Relaxed crystal structures

Rb2WCl6 (Fm-3m), relaxed in PBE:
{"group": "Fm-3m", "cell": {"a": 10.273}, "sites": [["Rb", "8c", 0.25, 0.25, 0.25], ["W", "4a", 0, 0, 0], ["Cl", "24e", 0.2331, 0, 0]]}

Rb2MnI6 (Fm-3m), relaxed in PBE:
{"group": "Fm-3m", "cell": {"a": 11.486}, "sites": [["Rb", "8c", 0.25, 0.25, 0.25], ["Mn", "4a", 0, 0, 0], ["I", "24e", 0.2356, 0, 0]]}

RbCrBr3 (Pm-3m), relaxed in PBE:
{"group": "Pm-3m", "cell": {"a": 5.314}, "sites": [["Rb", "1a", 0, 0, 0], ["Cr", "1b", 0.5, 0.5, 0.5], ["Br", "3c", 0, 0.5, 0.5]]}

Rb2MnVCl6 (Fm-3m), relaxed in PBE:
{"group": "Fm-3m", "cell": {"a": 10.073}, "sites": [["Rb", "8c", 0.25, 0.25, 0.25], ["Mn", "4a", 0, 0, 0], ["V", "4b", 0.5, 0.5, 0.5], ["Cl", "24e", 0.2524, 0, 0]]}

Rb2NiVCl6 (Fm-3m), relaxed in PBE:
{"group": "Fm-3m", "cell": {"a": 9.917}, "sites": [["Rb", "8c", 0.25, 0.25, 0.25], ["Ni", "4a", 0, 0, 0], ["V", "4b", 0.5, 0.5, 0.5], ["Cl", "24e", 0.2518, 0, 0]]}

RbMnCrCl6 (R3), relaxed in PBE:
{"group": "R3", "cell": {"a": 6.903, "c": 16.897}, "sites": [["Rb", "3a", 0, 0, 0.242], ["Mn", "3a", 0, 0, -0.0071], ["Cr", "3a", 0, 0, 0.4919], ["Cl", "9b", 0.2158, 0.3416, 0.0772], ["Cl", "9b", 0.8022, 0.6589, 0.907]]}

Rb2AgMnCl6 (I4/mmm), relaxed in PBE:
{"group": "I4/mmm", "cell": {"a": 7.299, "c": 10.302}, "sites": [["Rb", "4d", 0, 0.5, 0.25], ["Mn", "2a", 0, 0, 0], ["Ag", "2b", 0, 0, 0.5], ["Cl", "8h", 0.2248, 0.2248, 0], ["Cl", "4e", 0, 0, 0.2573]]}

RbMnBr4 (R-3), relaxed in PBE:
{"group": "R-3", "cell": {"a": 15.278, "c": 9.418}, "sites": [["Rb", "9d", 0.5, 0, 0.5], ["Mn", "9e", 0.5, 0, 0], ["Br", "18f", 0.81, 0.9139, 0.1757], ["Br", "18f", 0.7497, 0.755, 0.4624]]}

RbMnBr2Cl2 (R-3), relaxed in PBE:
{"group": "R-3", "cell": {"a": 15.279, "c": 9.114}, "sites": [["Rb", "9d", 0.5, 0, 0.5], ["Mn", "9e", 0.5, 0, 0], ["Cl", "18f", 0.795, 0.9094, 0.1732], ["Br", "18f", 0.7579, 0.7611, 0.4617]]}

RbMnBr2Cl2 (R-3), relaxed in PBE:
{"group": "R-3", "cell": {"a": 14.865, "c": 9.05}, "sites": [["Rb", "9d", 0.5, 0, 0.5], ["Mn", "9e", 0.5, 0, 0], ["Br", "18f", 0.8186, 0.9083, 0.1789], ["Cl", "18f", 0.7356, 0.7548, 0.4734]]}
